Relaxed structures from a DFT study of gaseous InCl(NMe2)2; name: chlorobis(dimethylamido)indium

They can include metastable forms and fragments. An ion may have rearranged or come apart. Learned potentials proposed many of the starting structures.

The neutral form of InCl(NMe2)2 (4 C, 1 Cl, 12 H, 1 In and 2 N atoms, singlet), relaxed in ωB97X-D3(BJ):
20
pbc="F F F"
In -0.572 0.247 -0.673
Cl -2.026 0.885 -2.377
C -0.789 -0.934 2.132
N -1.476 -0.475 0.944
C -2.919 -0.556 1.039
H 0.303 -0.858 2.016
H -1.025 -1.994 2.355
H -1.07 -0.341 3.025
H -3.307 0.055 1.879
H -3.392 -0.194 0.114
H -3.256 -1.598 1.206
C 1.782 1.074 -2.362
N 1.351 0.512 -1.098
C 2.442 0.191 -0.204
H 2.438 0.372 -2.915
H 0.917 1.301 -3.003
H 2.352 2.013 -2.217
H 3.132 -0.552 -0.651
H 2.071 -0.233 0.742
H 3.045 1.087 0.048

The cation of InCl(NMe2)2 (4 C, 1 Cl, 12 H, 1 In and 2 N atoms, charge +1, doublet), relaxed in ωB97X-D3(BJ):
20
pbc="F F F"
In -0.027 1.279 -0.098
Cl -0.948 3.306 0.287
C 1.614 -1.042 -1.084
N 1.589 0.359 -0.687
C 2.775 1.114 -1.091
H 0.689 -1.56 -0.789
H 1.724 -1.151 -2.178
H 2.462 -1.562 -0.604
H 2.91 1.102 -2.187
H 2.708 2.162 -0.763
H 3.675 0.675 -0.628
C -2.935 0.341 0.766
N -1.555 -0.069 0.723
C -1.245 -1.323 1.359
H -3.135 1.145 0.046
H -3.606 -0.518 0.599
H -3.146 0.735 1.781
H -0.162 -1.445 1.495
H -1.623 -2.147 0.722
H -1.765 -1.402 2.329

The anion of InCl(NMe2)2 (4 C, 1 Cl, 12 H, 1 In and 2 N atoms, charge -1, doublet), relaxed in ωB97X-D3(BJ):
20
pbc="F F F"
In -1.333 -0.206 0.276
Cl -1.484 -0.834 2.678
C 0.963 1.655 0.812
N -0.322 1.649 0.151
C -1.064 2.848 0.445
H 0.895 1.76 1.92
H 1.6 2.496 0.452
H 1.502 0.715 0.606
H -2.05 2.826 -0.05
H -1.247 3.011 1.535
H -0.532 3.758 0.08
C 0.643 -1.323 -1.76
N 0.118 -1.556 -0.44
C -0.005 -2.958 -0.142
H 0.707 -0.24 -1.961
H 0.034 -1.781 -2.578
H 1.67 -1.743 -1.869
H -0.658 -3.515 -0.858
H 0.986 -3.467 -0.166
H -0.422 -3.097 0.869
